Relaxed surfaces of NaAg4Ga2 (I4/mmm)

Miller indices refer to the conventional cell with roughly a = 7.0 Å, c = 5.5 Å. A slab's termination, or an adsorbate's site, needn't be the most stable one. Unless it was free, the lattice is the bulk crystal's, which may come from another functional.

A (110) slab (12 Ag, 6 Ga and 3 Na atoms), relaxed in r2SCAN with the first 7 atoms held:
21
Lattice="5.418 0 0 2.709 4.846 0 0 0 27.3961" pbc="T T F"
Na 0 0 12.256
Ag 2.709 1.962 12.256
Ag 5.418 2.884 12.256
Ag 2.709 0 14.218
Ga 1.355 2.423 14.679
Ga 4.064 2.423 14.679
Ag 0 0 15.14
Na 2.709 0 6.664
Ag 5.418 2.052 7.491
Ag 2.709 2.794 7.491
Ag 0 0 9.315
Ga 1.355 2.423 9.902
Ga 4.064 2.423 9.902
Ag 2.709 0 10.119
Ag 5.418 1.91 17.133
Ag 2.709 2.936 17.133
Na 2.709 0 17.203
Ag 0 0 19.333
Ga 1.355 2.423 19.533
Ga 4.064 2.423 19.533
Ag 2.709 0 20.089

A (110) slab (24 Ag, 12 Ga and 6 Na atoms), relaxed in r2SCAN:
42
Lattice="5.418 0 0 0 9.692 0 0 0 29.358" pbc="T T F"
Na 2.709 1.329 7.315
Ag 0 7.612 7.841
Ag 2.709 8.02 7.861
Ag 0 0.402 8.828
Ag 2.709 4.599 9.252
Ga 1.366 2.35 9.986
Ga 4.052 2.35 9.986
Ag 0 4.64 10.016
Ga 1.39 6.924 9.99
Ga 4.028 6.924 9.99
Ag 2.709 9.615 10.105
Na 0 9.534 11.899
Na 2.709 4.697 12.172
Ag 2.709 7.662 12.235
Ag 2.709 1.763 12.308
Ag 0 2.799 12.343
Ag 0 6.592 12.303
Ag 2.709 9.533 14.267
Ag 0 4.708 14.383
Ga 1.362 7.125 14.648
Ga 4.056 7.125 14.648
Ga 1.362 2.279 14.71
Ga 4.056 2.279 14.71
Ag 0 9.554 14.975
Ag 2.709 4.687 15.091
Ag 2.709 6.609 17.05
Ag 0 7.645 17.015
Ag 0 1.746 17.055
Ag 2.709 2.816 17.123
Na 2.709 9.543 17.186
Na 0 4.688 17.459
Ag 2.709 4.769 19.253
Ag 0 9.486 19.342
Ga 1.39 2.078 19.368
Ga 4.028 2.078 19.368
Ga 1.366 7.196 19.372
Ga 4.052 7.196 19.372
Ag 2.709 9.445 20.106
Ag 0 5.248 20.53
Ag 0 2.766 21.517
Ag 2.709 3.174 21.497
Na 2.709 6.175 22.043

A (101) slab (32 Ag, 16 Ga and 8 Na atoms), relaxed in r2SCAN:
56
Lattice="6.8533 0 0 0 8.7363 0 0 0 31.821" pbc="T T F"
Na 0 0.364 7.403
Ga 3.427 0.703 8.467
Ga 0 5.125 8.499
Ag 1.438 2.856 8.673
Ag 5.415 2.856 8.673
Ag 2.014 7.137 8.696
Ag 4.839 7.137 8.696
Ag 1.368 0.627 10.369
Ag 5.485 0.627 10.369
Ag 2.066 4.978 10.424
Ag 4.787 4.978 10.424
Ga 3.427 2.478 10.528
Ga 0 6.836 10.572
Na 0 3.372 11.627
Na 3.427 7.764 11.647
Ga 3.427 4.162 12.704
Ga 0 8.548 12.679
Ag 2.031 1.758 12.917
Ag 4.822 1.758 12.917
Ag 1.398 6.133 12.946
Ag 5.455 6.133 12.946
Ag 1.389 3.946 14.637
Ag 5.465 3.946 14.637
Ag 2.038 8.326 14.639
Ag 4.815 8.326 14.639
Ga 0 1.501 14.856
Ga 3.427 5.871 14.869
Na 3.427 2.348 15.904
Na 0 6.725 15.917
Ga 0 3.201 16.952
Ga 3.427 7.571 16.966
Ag 1.388 0.747 17.182
Ag 5.465 0.747 17.182
Ag 2.038 5.126 17.184
Ag 4.815 5.126 17.184
Ag 2.029 2.939 18.875
Ag 4.825 2.939 18.875
Ag 1.395 7.315 18.904
Ag 5.458 7.315 18.904
Ga 3.427 0.524 19.142
Ga 0 4.91 19.117
Na 0 1.308 20.174
Na 3.427 5.7 20.194
Ga 3.427 2.236 21.249
Ga 0 6.595 21.293
Ag 1.36 4.094 21.397
Ag 5.493 4.094 21.397
Ag 2.059 8.446 21.452
Ag 4.795 8.446 21.452
Ag 1.413 1.935 23.125
Ag 5.441 1.935 23.125
Ag 1.988 6.216 23.148
Ag 4.865 6.216 23.148
Ga 3.427 3.947 23.322
Ga 0 8.369 23.354
Na 3.427 8.709 24.418

A (100) slab (32 Ag, 16 Ga and 8 Na atoms), relaxed in r2SCAN with the first 18 atoms held:
56
Lattice="8.7363 0 0 2.016 8.5005 0 0 0 27.1393" pbc="T T F"
Ag 1.6 1.265 12.224
Ag 3.776 2.985 12.224
Ag 6.976 5.515 12.224
Ag 9.152 7.236 12.224
Ag 5.968 1.265 12.876
Ag 8.144 2.985 12.876
Ag 2.608 5.515 12.876
Ag 4.784 7.236 12.876
Na 0 0 14.263
Ga 3.528 1.063 14.263
Ga 1.848 3.188 14.263
Na 5.376 4.25 14.263
Ga 8.904 5.313 14.263
Ga 7.224 7.438 14.263
Ag 5.968 1.265 15.651
Ag 8.144 2.985 15.651
Ag 2.608 5.515 15.651
Ag 4.784 7.236 15.651
Na 5.378 4.245 7.096
Na 10.747 8.499 7.095
Ga 3.501 1.09 7.536
Ga 1.869 3.151 7.544
Ga 8.872 5.341 7.542
Ga 7.245 7.406 7.538
Ag 5.967 1.265 8.65
Ag 8.139 2.983 8.656
Ag 2.603 5.513 8.66
Ag 4.778 7.232 8.658
Ag 1.509 1.194 9.437
Ag 3.86 3.051 9.435
Ag 6.886 5.444 9.437
Ag 9.234 7.301 9.435
Na 4.367 0.001 10.77
Ga 7.879 1.077 10.835
Ga 6.225 3.169 10.841
Na 1.007 4.248 10.774
Ga 4.521 5.328 10.843
Ga 2.864 7.421 10.849
Ag 1.638 1.305 16.295
Ag 3.783 2.985 16.327
Ag 7.02 5.546 16.291
Ag 9.159 7.244 16.342
Ga 7.981 1.086 17.605
Ga 6.24 3.262 17.57
Ga 4.547 5.283 17.642
Ga 2.84 7.481 17.621
Na 4.453 0.038 17.778
Na 9.382 3.946 18.108
Ag 1.695 1.178 19.077
Ag 3.839 3.086 19.139
Ag 6.977 5.64 19.061
Ag 9.129 7.361 19.148
Ag 2.48 5.529 19.457
Ag 6.378 1.615 19.575
Ag 4.7 7.095 19.65
Ag 3.996 0.758 20.616

A (112) slab (20 Ag, 10 Ga and 5 Na atoms), relaxed in r2SCAN:
35
Lattice="5.5518 0 0 0 9.692 0 0 0 26.1931" pbc="T T F"
Na 0.065 4.846 7.408
Ag 5.242 0 7.949
Ga 3.988 2.325 8.392
Ga 3.988 7.367 8.392
Ag 1.23 2.312 8.514
Ag 1.23 7.38 8.514
Ag 2.989 4.846 9.101
Ag 2.653 0 9.17
Ag 5.22 3.261 10.658
Ag 5.22 6.431 10.658
Na 5.355 0 10.844
Ga 2.691 2.396 10.787
Ga 2.691 7.296 10.787
Ag 1.692 4.846 11.657
Ag 2.476 0 12.109
Ag 4.23 1.948 13.097
Ga 1.454 2.489 13.097
Na 4.23 4.846 13.097
Ga 1.454 7.203 13.097
Ag 4.23 7.744 13.097
Ag 0.432 0 14.084
Ag 1.216 4.846 14.536
Na 3.105 0 15.349
Ga 0.218 2.396 15.407
Ga 0.218 7.296 15.407
Ag 3.24 3.261 15.535
Ag 3.24 6.431 15.535
Ag 0.255 0 17.023
Ag 5.471 4.846 17.092
Ag 1.678 2.312 17.679
Ag 1.678 7.38 17.679
Ga 4.472 2.325 17.801
Ga 4.472 7.367 17.801
Ag 3.218 0 18.244
Na 2.843 4.846 18.785
